Relaxed crystal structures

YScSi (I4/mmm), relaxed in r2SCAN:
{"group": "I4/mmm", "cell": {"a": 4.216, "c": 15.461}, "sites": [["Y", "4e", 0, 0, 0.3223], ["Sc", "4c", 0, 0.5, 0], ["Si", "4e", 0, 0, 0.1263]]}

CaSc3SiAs (P4/nmm), relaxed in r2SCAN:
{"group": "P4/nmm", "origin": 2, "cell": {"a": 4.202, "c": 15.03}, "sites": [["Sc", "4f", 0.75, 0.25, 0.2371], ["Sc", "2c", 0.25, 0.25, 0.9294], ["Si", "2c", 0.25, 0.25, 0.1131], ["As", "2c", 0.25, 0.25, 0.3732], ["Ca", "2c", 0.25, 0.25, 0.5775]]}

CaYSc2SiAs (P4/nmm), relaxed in r2SCAN:
{"group": "P4/nmm", "origin": 2, "cell": {"a": 4.267, "c": 15.376}, "sites": [["Sc", "4f", 0.75, 0.25, 0.2453], ["Y", "2c", 0.25, 0.25, 0.9277], ["Si", "2c", 0.25, 0.25, 0.1232], ["As", "2c", 0.25, 0.25, 0.3768], ["Ca", "2c", 0.25, 0.25, 0.5754]]}

NaScTe (I4/mmm), relaxed in PBEsol:
{"group": "I4/mmm", "cell": {"a": 4.462, "c": 15.841}, "sites": [["Na", "4e", 0, 0, 0.3282], ["Sc", "4c", 0, 0.5, 0], ["Te", "4e", 0, 0, 0.1268]]}

Ba2Sc5Al3O2 (I4/mmm), relaxed in PBEsol:
{"group": "I4/mmm", "cell": {"a": 4.429, "c": 26.697}, "sites": [["Sc", "2a", 0, 0, 0], ["Sc", "8g", 0, 0.5, 0.0838], ["O", "4e", 0, 0, 0.079], ["Ba", "4e", 0, 0, 0.1968], ["Al", "2b", 0, 0, 0.5], ["Al", "4e", 0, 0, 0.3469]]}

Na2Sc5AlSn2O2 (I4/mmm), relaxed in r2SCAN:
{"group": "I4/mmm", "cell": {"a": 4.396, "c": 25.822}, "sites": [["Sc", "2a", 0, 0, 0], ["Sc", "8g", 0, 0.5, 0.0914], ["O", "4e", 0, 0, 0.0812], ["Na", "4e", 0, 0, 0.2074], ["Al", "2b", 0, 0, 0.5], ["Sn", "4e", 0, 0, 0.334]]}

LiY2Sc3Si2Te (I4/mmm), relaxed in r2SCAN:
{"group": "I4/mmm", "cell": {"a": 4.27, "c": 45.567}, "sites": [["Sc", "4c", 0, 0.5, 0], ["Sc", "8g", 0, 0.5, 0.1667], ["Si", "4e", 0, 0, 0.0427], ["Si", "4e", 0, 0, 0.374], ["Y", "4e", 0, 0, 0.4402], ["Y", "4e", 0, 0, 0.1087], ["Te", "4e", 0, 0, 0.2862], ["Li", "4e", 0, 0, 0.2229]]}

LiY3Sc4Si3Te (P4/nmm), relaxed in r2SCAN:
{"group": "P4/nmm", "origin": 2, "cell": {"a": 4.254, "c": 30.527}, "sites": [["Sc", "4f", 0.75, 0.25, 0.126], ["Sc", "4f", 0.75, 0.25, 0.3754], ["Si", "2c", 0.25, 0.25, 0.0624], ["Si", "2c", 0.25, 0.25, 0.1899], ["Si", "2c", 0.25, 0.25, 0.6854], ["Y", "2c", 0.25, 0.25, 0.9635], ["Y", "2c", 0.25, 0.25, 0.7844], ["Y", "2c", 0.25, 0.25, 0.2885], ["Te", "2c", 0.25, 0.25, 0.5542], ["Li", "2c", 0.25, 0.25, 0.4596]]}

NaY3Sc4Si3Te (P4/nmm), relaxed in r2SCAN:
{"group": "P4/nmm", "origin": 2, "cell": {"a": 4.281, "c": 31.167}, "sites": [["Sc", "4f", 0.75, 0.25, 0.1231], ["Sc", "4f", 0.75, 0.25, 0.3659], ["Si", "2c", 0.25, 0.25, 0.0609], ["Si", "2c", 0.25, 0.25, 0.1855], ["Si", "2c", 0.25, 0.25, 0.6928], ["Y", "2c", 0.25, 0.25, 0.9643], ["Y", "2c", 0.25, 0.25, 0.7896], ["Y", "2c", 0.25, 0.25, 0.2819], ["Te", "2c", 0.25, 0.25, 0.5643], ["Na", "2c", 0.25, 0.25, 0.461]]}
